Relaxed structures: I-4 Ni3P(100) on Pm-3m SrTiO3(100)

2 cells of Ni3P(100) on 5 of SrTiO3(100), with [010] along [012]; the film is strained by +1.1% and −1.4% in the plane and +0.4% along its normal. The learned potential PET-MAD placed the film on the substrate, for up to three pairs of terminations. DFT then relaxed up to 6 Å on each side of the interface, with the rest of the substrate held and the rest of the film rigid, and the same atoms of each slab alone.

The interface (72 Ni, 75 O, 24 P, 25 Sr and 25 Ti atoms), relaxed in r2SCAN+rVV10:
221
Lattice="3.902 7.804 0 -7.804 3.902 0 0 0 44.8" pbc="T T F"
O -1.954 1.948 6.603
O -5.856 5.85 6.603
O -1.954 5.85 6.603
O 1.948 5.85 6.603
O -1.954 9.752 6.603
Sr -7.8 3.904 6.812
Sr -3.898 3.904 6.812
Sr 0.004 3.904 6.812
Sr -3.898 7.806 6.812
Sr 0.004 7.806 6.812
O -0.001 1.949 8.549
Ti -1.95 1.952 8.504
O -5.854 3.9 8.548
O -1.952 3.9 8.548
O 1.95 3.9 8.548
Ti -5.852 5.854 8.504
O -3.903 5.851 8.549
Ti -1.95 5.854 8.504
O -0.001 5.851 8.549
Ti 1.952 5.854 8.504
O -1.952 7.802 8.548
O 1.95 7.802 8.548
O -3.903 9.753 8.549
Ti -1.95 9.756 8.504
O -0.001 9.753 8.549
O -1.952 1.949 10.515
O -5.854 5.851 10.515
O -1.952 5.851 10.515
O 1.95 5.851 10.515
O -1.952 9.753 10.515
Sr -7.802 3.903 10.557
Sr -3.9 3.903 10.557
Sr 0.002 3.903 10.557
Sr -3.9 7.805 10.557
Sr 0.002 7.805 10.557
O -3.902 1.951 12.45
Ti -1.951 1.951 12.45
O 0 1.951 12.45
O -5.853 3.902 12.45
O -1.951 3.902 12.45
O 1.951 3.902 12.45
Ti -5.853 5.853 12.45
O -3.902 5.853 12.45
Ti -1.951 5.853 12.45
O 0 5.853 12.45
Ti 1.951 5.853 12.45
O -1.951 7.804 12.45
O 1.951 7.804 12.45
O -3.902 9.755 12.45
Ti -1.951 9.755 12.45
Sr 0 0 14.401
O -1.951 1.951 14.401
Sr -3.902 3.902 14.401
Sr 0 3.902 14.401
O -5.853 5.853 14.401
O -1.951 5.853 14.401
O 1.951 5.853 14.401
Sr -3.902 7.804 14.401
Sr 0 7.804 14.401
O -1.951 9.755 14.401
O -3.902 1.951 16.352
Ti -1.951 1.951 16.352
O 0 1.951 16.352
O -5.853 3.902 16.352
O -1.951 3.902 16.352
O 1.951 3.902 16.352
Ti -5.853 5.853 16.352
O -3.902 5.853 16.352
Ti -1.951 5.853 16.352
O 0 5.853 16.352
Ti 1.951 5.853 16.352
O -1.951 7.804 16.352
O 1.951 7.804 16.352
O -3.902 9.755 16.352
Ti -1.951 9.755 16.352
Sr 0 0 18.303
O -1.951 1.951 18.303
Sr -3.902 3.902 18.303
Sr 0 3.902 18.303
O -5.853 5.853 18.303
O -1.951 5.853 18.303
O 1.951 5.853 18.303
Sr -3.902 7.804 18.303
Sr 0 7.804 18.303
O -1.951 9.755 18.303
Ti -1.937 1.944 20.248
O -0.002 1.963 20.201
O -5.848 3.893 20.212
O -0.003 5.841 20.246
Ti -5.857 5.854 20.241
O -3.913 5.859 20.25
Ti -1.955 5.859 20.241
Ti 1.953 5.868 20.239
O 1.946 7.817 20.203
O -3.898 9.752 20.235
Ti -1.954 9.774 20.246
O -3.89 1.951 20.294
O -1.962 3.892 20.252
O 1.95 3.909 20.306
O -1.942 7.798 20.265
Sr -7.793 3.908 22.244
Sr -3.894 3.907 22.186
Sr -0.033 3.896 22.152
O -5.946 5.741 22.174
O -1.98 5.794 22.189
O 1.959 6.009 22.165
Sr -3.876 7.844 22.192
Sr 0.002 7.819 22.176
O -1.968 9.777 22.2
O -1.82 1.907 22.261
O 1.852 3.936 23.825
O -3.942 5.976 23.999
O -0.056 6.002 23.994
O 0.027 9.653 23.993
O -5.697 3.923 24.14
Ti -1.955 5.738 24.103
Ti 1.977 5.843 24.062
Ti -5.871 5.999 24.065
O -2.064 7.813 24.112
O -3.904 9.729 24.06
Ti -1.813 9.89 24.124
Ti -1.947 1.863 24.221
O -2.049 3.862 24.161
O 0.034 1.898 24.305
O 2.031 7.783 24.281
Ni -0.082 6.698 25.794
P -2.321 7.716 25.794
Ni -3.963 6.289 25.919
Ni -2.543 4.041 25.999
Ni -4.019 9.249 25.954
Ni -5.261 4.123 26.052
Ni 0.37 1.531 26.207
Ni 2.35 7.491 26.344
P 1.656 5.378 26.626
Ni -0.25 4.362 26.831
Ni -1.68 9.456 26.77
P -3.198 11.083 26.961
Ni -1.88 2.035 27.057
P 0.32 8.517 27.183
Ni -1.954 6.135 27.321
Ni -5.77 7.306 27.407
P -3.777 4.816 27.589
Ni -3.407 8.081 27.942
P 0.01 2.638 28.036
Ni 0.485 6.509 28.078
Ni -3.985 2.67 28.225
Ni -5.792 5.022 28.301
Ni -0.343 0.491 28.463
Ni -1.939 3.967 28.62
Ni 2.753 5.914 28.567
Ni -1.213 8.08 28.887
Ni -2.479 10.401 28.996
Ni 1.342 8.51 29.221
Ni 0.555 4.306 29.441
P -1.12 5.919 29.425
Ni -3.417 6.124 29.441
P -4.949 7.813 29.43
Ni -0.601 2.22 30.168
P -2.852 2.597 30.223
Ni -4.52 4.089 30.197
P -6.781 4.437 30.254
Ni -3.258 8.682 30.505
Ni 0.63 6.683 30.568
Ni 3.166 7.149 30.731
Ni -5.638 6.286 30.859
Ni -0.676 9.21 30.858
Ni -1.685 4.38 31.02
Ni 2.072 4.897 31.301
Ni -1.83 6.848 31.301
P 0.29 3.529 31.707
P -3.612 5.481 31.707
Ni 1.676 8.884 31.764
Ni -2.226 10.835 31.764
Ni 0.36 1.385 32.299
Ni -3.542 3.336 32.299
P -0.088 7.649 32.356
P -3.99 9.6 32.356
Ni -0.109 5.401 32.762
Ni -4.011 7.351 32.762
Ni 1.956 6.792 33.057
Ni -1.946 8.743 33.057
Ni -1.292 3.103 33.259
Ni -5.194 5.054 33.259
Ni 1.472 3.528 33.538
Ni -2.431 5.479 33.538
P -1.152 1.021 33.844
P -5.054 2.972 33.844
Ni 0.48 9.195 33.963
Ni -3.421 11.146 33.963
Ni -0.596 7.058 34.504
Ni -4.498 9.009 34.504
P 1.054 5.428 34.654
P -2.848 7.379 34.654
Ni 0.59 1.848 34.993
Ni -3.312 3.799 34.993
Ni -0.665 4.228 35.262
Ni -4.567 6.179 35.262
Ni 2.176 7.289 35.405
Ni -1.726 9.24 35.405
Ni -1.829 1.975 35.79
Ni -5.731 3.925 35.79
Ni 1.69 3.956 36.108
Ni -2.211 5.907 36.108
P 0.264 8.42 36.091
P -3.638 10.371 36.091
Ni 0.342 6.222 36.66
Ni -3.56 8.173 36.66
P -0.128 2.68 36.958
P -4.03 4.631 36.958
Ni -0.098 0.495 37.159
Ni -4 2.446 37.159
Ni -1.936 3.908 37.517
Ni -5.838 5.859 37.517
Ni 2.648 5.981 37.584
Ni -1.254 7.932 37.584
Ni 1.474 8.191 37.758
Ni -2.428 10.143 37.758
Ni 0.521 4.316 38.208
P -1.149 5.839 38.246
Ni -3.381 6.267 38.208
P -5.051 7.79 38.246

The strained slab of I-4 Ni3P(100) alone (72 Ni and 24 P atoms), relaxed in r2SCAN+rVV10:
96
Lattice="3.902 7.804 0 -7.804 3.902 0 0 0 25.6" pbc="T T F"
P 1.089 5.47 6.577
Ni -0.576 6.999 6.607
P -2.813 7.421 6.577
Ni -4.478 8.95 6.607
Ni 0.766 1.956 7.061
Ni -3.135 3.906 7.061
Ni -0.646 4.298 7.234
Ni -4.549 6.249 7.234
Ni 2.156 7.251 7.304
Ni -1.746 9.203 7.304
Ni -1.811 2.004 7.675
Ni -5.714 3.955 7.675
P 0.33 8.494 7.865
P -3.573 10.444 7.866
Ni 1.691 4.053 8.148
Ni -2.211 6.004 8.148
P -0.111 2.806 8.736
P -4.013 4.757 8.735
Ni 0.4 6.281 8.713
Ni -3.502 8.232 8.713
Ni -0.113 0.542 9.033
Ni -4.016 2.493 9.033
Ni -1.961 3.892 9.418
Ni -5.862 5.842 9.418
Ni 2.676 6.061 9.541
Ni -1.226 8.012 9.54
Ni 1.443 8.441 9.831
Ni -2.459 10.392 9.831
P -1.15 5.916 10.182
P -5.052 7.867 10.182
Ni 0.453 4.305 10.315
Ni -3.448 6.256 10.314
Ni -0.602 2.153 10.873
Ni -4.504 4.104 10.873
P -2.849 2.512 10.989
P -6.751 4.464 10.989
Ni 0.623 6.72 11.285
Ni -3.279 8.671 11.285
Ni 3.203 7.228 11.565
Ni -0.699 9.179 11.565
Ni -1.701 4.362 11.787
Ni -5.603 6.313 11.787
Ni 2.07 4.906 12.067
Ni -1.832 6.857 12.067
P 0.288 3.538 12.472
P -3.614 5.489 12.472
Ni 1.674 8.893 12.53
Ni -2.228 10.844 12.53
Ni 0.358 1.394 13.064
Ni -3.544 3.345 13.064
P -0.09 7.658 13.122
P -3.992 9.609 13.122
Ni -0.111 5.41 13.528
Ni -4.013 7.36 13.528
Ni 1.953 6.801 13.822
Ni -1.949 8.752 13.822
Ni -1.294 3.112 14.024
Ni -5.196 5.063 14.024
Ni 1.469 3.537 14.304
Ni -2.433 5.489 14.304
P -1.154 1.03 14.61
P -5.056 2.981 14.61
Ni 0.478 9.204 14.729
Ni -3.424 11.155 14.729
Ni -0.599 7.067 15.27
Ni -4.501 9.018 15.27
P 1.052 5.437 15.419
P -2.85 7.388 15.419
Ni 0.588 1.857 15.759
Ni -3.314 3.808 15.759
Ni -0.667 4.237 16.028
Ni -4.569 6.188 16.028
Ni 2.174 7.298 16.171
Ni -1.728 9.249 16.171
Ni -1.832 1.984 16.556
Ni -5.734 3.934 16.556
Ni 1.688 3.965 16.874
Ni -2.214 5.916 16.874
P 0.262 8.429 16.857
P -3.64 10.38 16.857
Ni 0.34 6.231 17.426
Ni -3.562 8.182 17.426
P -0.13 2.689 17.724
P -4.032 4.64 17.724
Ni -0.101 0.504 17.924
Ni -4.003 2.455 17.924
Ni -1.938 3.917 18.283
Ni -5.84 5.868 18.283
Ni 2.646 5.99 18.35
Ni -1.256 7.941 18.35
Ni 1.472 8.2 18.523
Ni -2.43 10.152 18.523
Ni 0.519 4.325 18.973
P -1.151 5.848 19.012
Ni -3.383 6.276 18.973
P -5.053 7.799 19.012

The strained slab of I-4 Ni3P(100) alone (72 Ni and 24 P atoms), relaxed in r2SCAN+rVV10:
96
Lattice="3.902 7.804 0 -7.804 3.902 0 0 0 25.6" pbc="T T F"
Ni 0.405 1.707 6.538
Ni -3.497 3.659 6.538
P -1.543 2.797 6.881
Ni 0.306 4.131 6.881
P -5.444 4.748 6.881
Ni -3.596 6.083 6.881
Ni -0.182 8.491 7.212
Ni -4.083 10.443 7.212
P 2.108 5.096 7.488
P -1.794 7.047 7.489
Ni -1.487 0.779 7.687
Ni -5.389 2.73 7.687
Ni -1.843 4.772 7.979
Ni -5.745 6.723 7.979
Ni 0.18 6.176 8.27
Ni -3.722 8.127 8.27
Ni -3.102 2.477 8.595
Ni -7.004 4.428 8.595
Ni -0.369 2.886 8.87
Ni -4.271 4.838 8.87
P 0.888 8.168 9.122
P -3.015 10.119 9.122
Ni 2.476 6.58 9.28
Ni -1.426 8.532 9.28
Ni 1.492 4.425 9.786
Ni -2.41 6.377 9.786
P -0.743 4.805 9.905
P -4.645 6.756 9.905
Ni -1.235 1.176 10.254
Ni -5.137 3.127 10.254
Ni -2.512 3.687 10.539
Ni -6.414 5.638 10.54
Ni 0.343 6.631 10.707
Ni -3.559 8.583 10.707
Ni 0.226 9.126 11.022
Ni -3.676 11.077 11.022
P 2.335 5.809 11.418
P -1.567 7.76 11.418
Ni -0.168 3.385 11.484
Ni -4.07 5.336 11.484
Ni -1.488 5.632 12.008
Ni -5.39 7.583 12.008
P -1.935 2.14 12.066
P -5.837 4.091 12.066
Ni 1.946 7.696 12.472
Ni -1.956 9.647 12.472
Ni 0.108 1.283 12.766
Ni -3.794 3.234 12.766
Ni 0.762 5.395 12.964
Ni -3.14 7.346 12.964
Ni -0.375 7.804 13.266
Ni -4.277 9.755 13.266
P 0.894 3.3 13.537
P -3.008 5.251 13.537
Ni -1.381 3.667 13.667
Ni -5.283 5.618 13.667
Ni -2.471 1.546 14.22
Ni -6.373 3.497 14.22
P 3.098 7.737 14.382
P -0.804 9.688 14.382
Ni -1.25 6.08 14.653
Ni -5.152 8.031 14.653
Ni 1.355 6.556 14.974
Ni -2.547 8.508 14.974
Ni 0.333 1.789 15.137
Ni -3.569 3.74 15.137
Ni 0.257 4.289 15.445
Ni -3.645 6.24 15.445
P -1.574 2.875 15.805
P -5.476 4.826 15.805
Ni -0.167 8.212 15.867
Ni -4.069 10.163 15.867
Ni 2.353 8.512 16.37
Ni -1.549 10.463 16.37
P 1.971 5.09 16.542
P -1.931 7.041 16.542
Ni -1.873 4.769 16.791
Ni -5.775 6.72 16.791
Ni -3.196 2.379 17.311
Ni -7.098 4.33 17.311
Ni 0.094 6.221 17.418
Ni -3.808 8.172 17.418
Ni -0.322 2.939 17.587
Ni -4.224 4.89 17.587
Ni 2.594 6.597 18.043
Ni -1.307 8.548 18.043
P 0.888 8.158 18.103
P -3.014 10.109 18.103
Ni 1.502 4.363 18.584
Ni -2.4 6.314 18.584
Ni -1.235 1.234 18.786
Ni -5.137 3.185 18.786
P -0.667 4.713 18.866
P -4.569 6.664 18.866
Ni -2.525 3.769 19
Ni -6.427 5.72 19

The interface (72 Ni, 75 O, 24 P, 25 Sr and 25 Ti atoms), relaxed in r2SCAN+rVV10:
221
Lattice="3.902 7.804 0 -7.804 3.902 0 0 0 46.08" pbc="T T F"
O -1.954 1.948 7.113
O -5.856 5.85 7.113
O -1.954 5.85 7.113
O 1.948 5.85 7.113
O -1.954 9.752 7.113
Sr -7.8 3.904 7.322
Sr -3.898 3.904 7.322
Sr 0.004 3.904 7.322
Sr -3.898 7.806 7.322
Sr 0.004 7.806 7.322
Ti -1.95 1.952 9.014
Ti -5.852 5.854 9.014
Ti -1.95 5.854 9.014
Ti 1.952 5.854 9.014
Ti -1.95 9.756 9.014
O -0.001 1.949 9.059
O -5.854 3.9 9.059
O -1.952 3.9 9.059
O 1.95 3.9 9.059
O -3.903 5.851 9.059
O -0.001 5.851 9.059
O -1.952 7.802 9.059
O 1.95 7.802 9.059
O -3.903 9.753 9.059
O -0.001 9.753 9.059
O -1.952 1.949 11.025
O -5.854 5.851 11.025
O -1.952 5.851 11.025
O 1.95 5.851 11.025
O -1.952 9.753 11.025
Sr -7.802 3.903 11.067
Sr -3.9 3.903 11.067
Sr 0.002 3.903 11.067
Sr -3.9 7.805 11.067
Sr 0.002 7.805 11.067
O -3.902 1.951 12.96
Ti -1.951 1.951 12.96
O 0 1.951 12.96
O -5.853 3.902 12.96
O -1.951 3.902 12.96
O 1.951 3.902 12.96
Ti -5.853 5.853 12.96
O -3.902 5.853 12.96
Ti -1.951 5.853 12.96
O 0 5.853 12.96
Ti 1.951 5.853 12.96
O -1.951 7.804 12.96
O 1.951 7.804 12.96
O -3.902 9.755 12.96
Ti -1.951 9.755 12.96
Sr 0 0 14.911
O -1.951 1.951 14.911
Sr -3.902 3.902 14.911
Sr 0 3.902 14.911
O -5.853 5.853 14.911
O -1.951 5.853 14.911
O 1.951 5.853 14.911
Sr -3.902 7.804 14.911
Sr 0 7.804 14.911
O -1.951 9.755 14.911
O -3.902 1.951 16.862
Ti -1.951 1.951 16.862
O 0 1.951 16.862
O -5.853 3.902 16.862
O -1.951 3.902 16.862
O 1.951 3.902 16.862
Ti -5.853 5.853 16.862
O -3.902 5.853 16.862
Ti -1.951 5.853 16.862
O 0 5.853 16.862
Ti 1.951 5.853 16.862
O -1.951 7.804 16.862
O 1.951 7.804 16.862
O -3.902 9.755 16.862
Ti -1.951 9.755 16.862
Sr 0 0 18.813
O -1.951 1.951 18.813
Sr -3.902 3.902 18.813
Sr 0 3.902 18.813
O -5.853 5.853 18.813
O -1.951 5.853 18.813
O 1.951 5.853 18.813
Sr -3.902 7.804 18.813
Sr 0 7.804 18.813
O -1.951 9.755 18.813
Ti -1.97 1.946 20.746
O -5.854 3.883 20.74
Ti -5.854 5.863 20.75
O -3.898 5.852 20.722
O -1.935 7.801 20.725
O 1.957 7.817 20.68
O -3.887 9.74 20.743
Ti -1.959 9.77 20.733
O -3.897 1.956 20.762
O 0.005 1.955 20.791
O -1.953 3.9 20.807
O 0.003 5.843 20.784
Ti -1.961 5.874 20.752
Ti 1.947 5.877 20.765
O -5.845 7.801 20.809
Sr -0.021 0.043 22.714
O -1.979 1.838 22.735
Sr -3.893 3.914 22.747
Sr -0.054 3.932 22.707
O -5.768 5.734 22.687
O -2.011 5.941 22.727
O 2.018 6.03 22.674
Sr -3.884 7.81 22.673
O -1.942 9.686 22.723
Sr 0.003 7.81 22.751
O 1.935 3.899 24.211
O 0.03 2 24.542
O -1.954 3.858 24.517
O 0.03 5.935 24.514
Ti -1.923 1.976 24.627
O -5.894 3.893 24.588
Ti 1.995 5.787 24.586
Ti -5.919 5.919 24.553
Ti -1.982 9.896 24.589
O -3.928 5.767 24.725
Ti -1.997 5.835 24.653
O 2.152 7.764 24.715
O -3.868 9.547 24.696
O 0.008 9.598 24.659
O -1.989 7.79 24.924
Ni -3.539 8.25 26.221
Ni -0.687 8.685 26.295
Ni 0.173 6.203 26.392
Ni 2.42 7.431 26.556
Ni -3.895 5.765 26.785
P -5.476 7.438 26.904
Ni 0.157 3.795 27.102
P -1.707 5.457 27.11
Ni -5.021 3.48 27.52
P -7.294 3.913 27.497
Ni -1.103 1.728 27.573
P -3.297 1.946 27.625
Ni 2.02 5.425 27.888
Ni -1.954 7.422 28.001
Ni -6.359 5.802 28.179
Ni -3.164 9.665 28.201
Ni -2.505 3.876 28.305
Ni 0.684 7.669 28.284
Ni -4.326 7.296 28.735
Ni -0.415 5.379 28.828
P -4.356 5.033 28.995
P -0.41 3.084 29.115
Ni 2.999 7.476 29.143
Ni -0.888 9.429 29.22
Ni -6.134 3.842 29.699
Ni -2.229 1.894 29.769
P -0.827 7.262 29.846
P -4.705 9.207 29.77
Ni 1.326 3.896 30.147
Ni -2.618 5.855 30.143
Ni 1.205 6.394 30.49
Ni -2.747 8.361 30.47
Ni 0.181 1.597 30.633
Ni -3.752 3.584 30.628
Ni -5.007 5.986 30.928
Ni -1.115 4.058 30.958
P 2.327 8.249 31.238
P -1.593 10.22 31.235
Ni 0.08 8.591 31.39
Ni -3.844 10.548 31.353
Ni -1 6.463 31.948
Ni -4.902 8.414 31.948
P 0.63 4.881 32.082
P -3.272 6.832 32.082
Ni -1.998 2.329 32.351
Ni -5.9 4.28 32.351
Ni 0.758 2.78 32.653
Ni -3.144 4.731 32.653
Ni 1.42 6.895 32.851
Ni -2.482 8.846 32.851
Ni -0.418 0.475 33.145
Ni -4.32 2.426 33.145
Ni -0.893 4.501 33.608
Ni -4.795 6.452 33.608
P -0.442 7.984 33.551
P -4.345 9.935 33.551
Ni 1.688 4.778 34.128
Ni -2.214 6.729 34.128
P -0.809 2.371 34.193
P -4.711 4.322 34.193
Ni 1.29 8.808 34.578
Ni -2.612 10.759 34.578
Ni -2.719 3.492 34.889
Ni -6.62 5.443 34.889
Ni 0.131 6.429 35.053
Ni -3.771 8.38 35.053
Ni 2.757 7.003 35.34
Ni -1.145 8.954 35.34
P -1.632 5.313 35.71
P -5.534 7.264 35.71
Ni 0.044 3.733 35.84
Ni -3.858 5.684 35.84
Ni -0.962 1.584 36.317
Ni -4.864 3.535 36.317
P -3.262 1.966 36.473
P -7.164 3.917 36.473
Ni 1.911 5.305 36.729
Ni -1.991 7.256 36.729
Ni 0.72 7.662 36.98
Ni -3.182 9.613 36.98
Ni -2.549 3.927 37.331
Ni -6.451 5.878 37.331
Ni -0.519 5.373 37.611
Ni -4.421 7.324 37.611
Ni 3.016 7.402 37.902
Ni -0.886 9.353 37.902
P -0.582 3.08 38.102
P -4.484 5.031 38.102
Ni -2.197 1.635 38.39
Ni -6.099 3.586 38.39
Ni 1.236 4.043 38.681
Ni -2.666 5.994 38.681
P -0.82 7.329 38.725
P -4.722 9.28 38.725
Ni 1.145 6.476 39.017
Ni -2.757 8.427 39.017

The strained slab of I-4 Ni3P(100) alone (72 Ni and 24 P atoms), relaxed in r2SCAN+rVV10:
96
Lattice="3.902 7.804 0 -7.804 3.902 0 0 0 25.6" pbc="T T F"
Ni 0.138 6.426 6.577
Ni -3.764 8.377 6.577
P -1.685 5.429 6.733
P -5.587 7.38 6.733
Ni 2.791 6.929 6.797
Ni -1.111 8.88 6.797
Ni 0.05 3.838 7.001
Ni -3.852 5.789 7.001
Ni -1.06 1.586 7.548
P -3.249 1.98 7.474
Ni -4.962 3.537 7.548
P -7.151 3.93 7.474
Ni 1.849 5.257 8.01
Ni -2.053 7.208 8.01
Ni -2.461 3.912 8.163
Ni -6.362 5.863 8.163
Ni 0.822 7.755 8.28
Ni -3.08 9.706 8.28
Ni -0.509 5.367 8.787
Ni -4.411 7.318 8.787
P -0.433 3.096 9.04
P -4.335 5.047 9.04
Ni 3.078 7.476 9.213
Ni -0.824 9.427 9.213
Ni -2.204 1.924 9.71
Ni -6.106 3.875 9.71
P -0.795 7.265 9.786
P -4.697 9.216 9.786
Ni 1.285 3.899 10.148
Ni -2.617 5.85 10.148
Ni 1.193 6.395 10.451
Ni -2.709 8.346 10.451
Ni 0.183 1.628 10.614
Ni -3.719 3.579 10.614
Ni -1.105 4.061 10.944
Ni -5.007 6.011 10.944
P 2.341 8.265 11.216
P -1.561 10.216 11.216
Ni 0.107 8.595 11.369
Ni -3.795 10.546 11.369
Ni -0.989 6.472 11.931
Ni -4.891 8.423 11.931
P 0.641 4.891 12.064
P -3.261 6.842 12.064
Ni -1.987 2.339 12.333
Ni -5.889 4.29 12.333
Ni 0.769 2.79 12.636
Ni -3.133 4.741 12.636
Ni 1.431 6.904 12.833
Ni -2.471 8.855 12.833
Ni -0.407 0.485 13.128
Ni -4.309 2.436 13.128
P -0.431 7.993 13.533
P -4.333 9.944 13.533
Ni -0.882 4.511 13.591
Ni -4.784 6.462 13.591
Ni 1.699 4.788 14.111
Ni -2.203 6.739 14.111
P -0.798 2.38 14.175
P -4.7 4.331 14.175
Ni 1.302 8.818 14.56
Ni -2.6 10.769 14.56
Ni -2.707 3.502 14.872
Ni -6.609 5.453 14.872
Ni 0.142 6.439 15.035
Ni -3.76 8.39 15.035
Ni 2.768 7.012 15.322
Ni -1.134 8.963 15.322
P -1.621 5.323 15.692
P -5.523 7.274 15.692
Ni 0.055 3.742 15.822
Ni -3.847 5.694 15.822
Ni -0.951 1.593 16.299
Ni -4.853 3.544 16.299
P -3.251 1.975 16.456
P -7.153 3.926 16.456
Ni 1.922 5.314 16.712
Ni -1.98 7.265 16.712
Ni 0.731 7.671 16.963
Ni -3.171 9.622 16.963
Ni -2.538 3.937 17.314
Ni -6.44 5.888 17.314
Ni -0.508 5.383 17.593
Ni -4.41 7.334 17.593
Ni 3.027 7.411 17.885
Ni -0.875 9.362 17.885
P -0.571 3.089 18.084
P -4.473 5.04 18.084
Ni -2.186 1.644 18.372
Ni -6.088 3.595 18.372
Ni 1.247 4.052 18.663
Ni -2.655 6.003 18.663
P -0.808 7.339 18.707
P -4.711 9.29 18.707
Ni 1.156 6.485 19
Ni -2.746 8.436 19
